Relaxed crystal structures

Ni4TiO6 (Fddd), relaxed in r2SCAN+U:
{"group": "Fddd", "origin": 2, "cell": {"a": 5.896, "b": 8.487, "c": 17.367}, "sites": [["Ti", "8a", 0.125, 0.125, 0.125], ["Ni", "16g", 0.125, 0.125, 0.2948], ["Ni", "16g", 0.125, 0.125, 0.4624], ["O", "16f", 0.125, 0.3545, 0.125], ["O", "32h", 0.3574, 0.1282, 0.2087]]}

Ni4PtO6 (Fddd), relaxed in r2SCAN+U:
{"group": "Fddd", "origin": 2, "cell": {"a": 5.943, "b": 8.509, "c": 17.701}, "sites": [["Pt", "8a", 0.125, 0.125, 0.125], ["Ni", "16g", 0.125, 0.125, 0.2956], ["Ni", "16g", 0.125, 0.125, 0.4613], ["O", "16f", 0.125, 0.3614, 0.125], ["O", "32h", 0.3533, 0.1319, 0.2114]]}

Ni11Mn3O16 (C2/m), relaxed in r2SCAN+U:
{"group": "C2/m", "cell": {"a": 10.231, "b": 5.956, "c": 10.227, "beta": 109.74}, "sites": [["Mn", "2a", 0, 0, 0], ["Mn", "2d", 0, 0.5, 0.5], ["Mn", "2b", 0, 0.5, 0], ["Ni", "2c", 0, 0, 0.5], ["Ni", "4e", 0.25, 0.25, 0], ["Ni", "4f", 0.25, 0.25, 0.5], ["Ni", "4i", 0.2496, 0, 0.252], ["Ni", "8j", -0.0008, 0.2489, 0.2516], ["O", "4i", 0.124, 0, 0.3763], ["O", "4i", 0.3719, 0, 0.1287], ["O", "4i", 0.8853, 0, 0.114], ["O", "8j", 0.1153, 0.2229, 0.1167], ["O", "4i", 0.3862, 0, 0.6143], ["O", "8j", 0.6142, 0.2284, 0.613]]}

Ni9Al2O12 (C2/m), relaxed in r2SCAN+U:
{"group": "C2/m", "cell": {"a": 5.055, "b": 8.757, "c": 9.702, "beta": 100}, "sites": [["Al", "4g", 0, 0.3334, 0], ["Ni", "4i", 0.7604, 0, 0.244], ["Ni", "8j", 0.7416, 0.3396, 0.2439], ["Ni", "2d", 0, 0.5, 0.5], ["Ni", "4h", 0, 0.1686, 0.5], ["O", "4i", 0.4093, 0, 0.1146], ["O", "8j", 0.8527, 0.1856, 0.1147], ["O", "4i", 0.1241, 0, 0.3735], ["O", "8j", 0.1241, 0.3335, 0.3717]]}

Ni9Co2O12 (C2/m), relaxed in r2SCAN+U:
{"group": "C2/m", "cell": {"a": 5.077, "b": 8.793, "c": 9.662, "beta": 100.09}, "sites": [["Co", "4g", 0, 0.3334, 0], ["Ni", "4i", 0.759, 0, 0.2439], ["Ni", "8j", 0.7423, 0.3389, 0.2437], ["Ni", "2d", 0, 0.5, 0.5], ["Ni", "4h", 0, 0.1684, 0.5], ["O", "4i", 0.4077, 0, 0.1179], ["O", "8j", 0.8551, 0.1842, 0.1179], ["O", "4i", 0.1239, 0, 0.3727], ["O", "8j", 0.1242, 0.3335, 0.372]]}

Ni9Sc2O12 (C2/m), relaxed in r2SCAN+U:
{"group": "C2/m", "cell": {"a": 5.197, "b": 9.002, "c": 9.795, "beta": 100.19}, "sites": [["Sc", "4g", 0, 0.3334, 0], ["Ni", "4i", 0.7587, 0, 0.2522], ["Ni", "8j", 0.7466, 0.3374, 0.2521], ["Ni", "2d", 0, 0.5, 0.5], ["Ni", "4h", 0, 0.168, 0.5], ["O", "4i", 0.3978, 0, 0.1309], ["O", "8j", 0.8665, 0.1772, 0.131], ["O", "4i", 0.125, 0, 0.3762], ["O", "8j", 0.1258, 0.3335, 0.3768]]}

Ni9Rh2O12 (C2/m), relaxed in r2SCAN+U:
{"group": "C2/m", "cell": {"a": 5.151, "b": 8.922, "c": 9.818, "beta": 100.07}, "sites": [["Rh", "4g", 0, 0.3333, 0], ["Ni", "4i", 0.7589, 0, 0.2514], ["Ni", "8j", 0.7461, 0.3376, 0.2513], ["Ni", "2d", 0, 0.5, 0.5], ["Ni", "4h", 0, 0.1681, 0.5], ["O", "4i", 0.4057, 0, 0.1299], ["O", "8j", 0.8621, 0.1813, 0.1299], ["O", "4i", 0.1248, 0, 0.3756], ["O", "8j", 0.1255, 0.3335, 0.376]]}

Sc2O3 (Ia-3), no spin, relaxed in r2SCAN+U:
{"group": "Ia-3", "cell": {"a": 9.835}, "sites": [["Sc", "8b", 0.25, 0.25, 0.25], ["Sc", "24d", 0.4641, 0, 0.25], ["O", "48e", 0.3915, 0.1545, 0.3812]]}

Ni11O12 (C2), relaxed in r2SCAN+U:
{"group": "C2", "cell": {"a": 5.099, "b": 8.831, "c": 9.673, "beta": 100.12}, "sites": [["Ni", "2a", 0, 0.3333, 0], ["Ni", "2a", 0, 0.6666, 0], ["Ni", "4c", 0.7566, 0, 0.2446], ["Ni", "4c", 0.7439, 0.3375, 0.2446], ["Ni", "4c", 0.744, 0.6624, 0.2446], ["Ni", "2b", 0, 0.4998, 0.5], ["Ni", "2b", 0, 0.1681, 0.5], ["Ni", "2b", 0, 0.832, 0.5], ["O", "4c", 0.4018, 1.0065, 0.1243], ["O", "4c", 0.8515, 0.1769, 0.1243], ["O", "4c", 0.8711, 0.8164, 0.1244], ["O", "4c", 0.1233, -0.0001, 0.3714], ["O", "4c", 0.1246, 0.3336, 0.373], ["O", "4c", 0.1251, 0.6664, 0.3741]]}

Ni3TeO6 (R3), relaxed in r2SCAN+U:
{"group": "R3", "cell": {"a": 5.117, "c": 13.805}, "sites": [["Te", "3a", 0, 0, 0.159], ["Ni", "3a", 0, 0, 0.3598], ["Ni", "3a", 0, 0, 0.6505], ["Ni", "3a", 0, 0, 0.853], ["O", "9b", 0.2927, -0.0033, 0.2503], ["O", "9b", 0.6726, 0.9751, 0.7556]]}

Ni3MnO6 (R3), relaxed in HSE06:
{"group": "R3", "cell": {"a": 4.85, "c": 13.554}, "sites": [["Mn", "3a", 0, 0, 0.156], ["Ni", "3a", 0, 0, 0.3542], ["Ni", "3a", 0, 0, 0.6413], ["Ni", "3a", 0, 0, 0.8383], ["O", "9b", 0.3175, 0.0234, 0.2415], ["O", "9b", 0.6883, 0.982, 0.7542]]}

Ni5Cr2O8 (P-3), relaxed in r2SCAN:
{"group": "P-3", "cell": {"a": 5.054, "c": 18.915}, "sites": [["Cr", "2d", "1/3", "2/3", 0.011], ["Cr", "2c", 0, 0, 0.1121], ["Cr", "2d", "1/3", "2/3", 0.8769], ["Ni", "6g", 0.3307, 0.3419, 0.2436], ["Ni", "6g", 0.3337, 0.0016, 0.372], ["Ni", "1b", 0, 0, 0.5], ["Ni", "2d", "1/3", "2/3", 0.4999], ["O", "6g", 0.3549, 0.3313, 0.0589], ["O", "6g", 0.3241, 0.0236, 0.1805], ["O", "2c", 0, 0, 0.3083], ["O", "2d", "1/3", "2/3", 0.3085], ["O", "2d", "1/3", "2/3", 0.6926], ["O", "6g", 0.3333, 0.3336, 0.436]]}

Ni8Cr2O11 (P-3), relaxed in r2SCAN+U:
{"group": "P-3", "cell": {"a": 5.09, "c": 26.222}, "sites": [["Cr", "2d", "1/3", "2/3", 0.0086], ["Cr", "2c", 0, 0, 0.0807], ["Cr", "2d", "1/3", "2/3", 0.9111], ["Ni", "6g", 0.3301, 0.3413, 0.1759], ["Ni", "6g", 0.3338, 0.0017, 0.2686], ["Ni", "2c", 0, 0, 0.3612], ["Ni", "2d", "1/3", "2/3", 0.3612], ["Ni", "2d", "1/3", "2/3", 0.6388], ["Ni", "6g", 0.3333, 0.3333, 0.4537], ["O", "6g", 0.3565, 0.3308, 0.0424], ["O", "6g", 0.3243, 0.0244, 0.1301], ["O", "2c", 0, 0, 0.2227], ["O", "2d", "1/3", "2/3", 0.2225], ["O", "2d", "1/3", "2/3", 0.7781], ["O", "6g", 0.3334, 0.3337, 0.3149], ["O", "6g", 0.3333, 0, 0.4074], ["O", "1b", 0, 0, 0.5], ["O", "2d", "1/3", "2/3", 0.5]]}

Ni8Cr2O11 (P-1), relaxed in r2SCAN+U:
{"group": "P-1", "cell": {"a": 5.106, "b": 5.113, "c": 7.764, "alpha": 83.68, "beta": 89.54, "gamma": 99.29}, "sites": [["Cr", "2i", 0.4572, 0.7363, 0.0894], ["Ni", "2i", 0.9154, 0.4548, 0.1769], ["Ni", "2i", 0.3542, 0.1774, 0.2724], ["Ni", "2i", 0.8259, 0.913, 0.3559], ["Ni", "2i", 0.2747, 0.6347, 0.4583], ["O", "2i", 0.2514, 0.3912, 0.0444], ["O", "2i", 0.6606, 0.0926, 0.1352], ["O", "2i", 0.1517, 0.8029, 0.2343], ["O", "2i", 0.5941, 0.5542, 0.3101], ["O", "2i", 0.0445, 0.2703, 0.4092], ["O", "1f", 0.5, 0, 0.5]]}

Ni8Cr2O11 (P-1), relaxed in r2SCAN+U:
{"group": "P-1", "cell": {"a": 5.917, "b": 5.122, "c": 13.782, "alpha": 90.2, "beta": 90.18, "gamma": 72.92}, "sites": [["Cr", "2i", 0.6973, 0.1949, 0.1367], ["Cr", "2i", 0.9855, 0.0791, 0.317], ["Ni", "2i", 0.0752, 0.7246, 0.05], ["Ni", "2i", 0.5635, 0.7286, 0.0495], ["Ni", "2i", 0.2099, 0.1828, 0.1378], ["Ni", "2i", 0.8419, 0.6365, 0.2271], ["Ni", "2i", 0.4719, 0.0907, 0.3157], ["Ni", "2i", 0.6063, 0.5468, 0.4048], ["Ni", "2i", 0.1189, 0.5435, 0.4069], ["Ni", "2i", 0.2517, 0.0018, 0.5013], ["O", "2i", 0.7544, 0.0048, 0.0038], ["O", "2i", 0.3927, 0.4386, 0.0843], ["O", "2i", 0.8857, 0.4511, 0.0914], ["O", "2i", -0.0005, 0.9343, 0.1812], ["O", "2i", 0.5364, 0.9337, 0.1783], ["O", "2i", 0.6839, 0.3398, 0.2725], ["O", "2i", 0.1452, 0.3407, 0.2756], ["O", "2i", 0.2868, 0.8298, 0.37], ["O", "2i", 0.7993, 0.8192, 0.3623], ["O", "2i", 0.93, 0.2709, 0.4498], ["O", "2i", 0.4313, 0.2759, 0.4544]]}
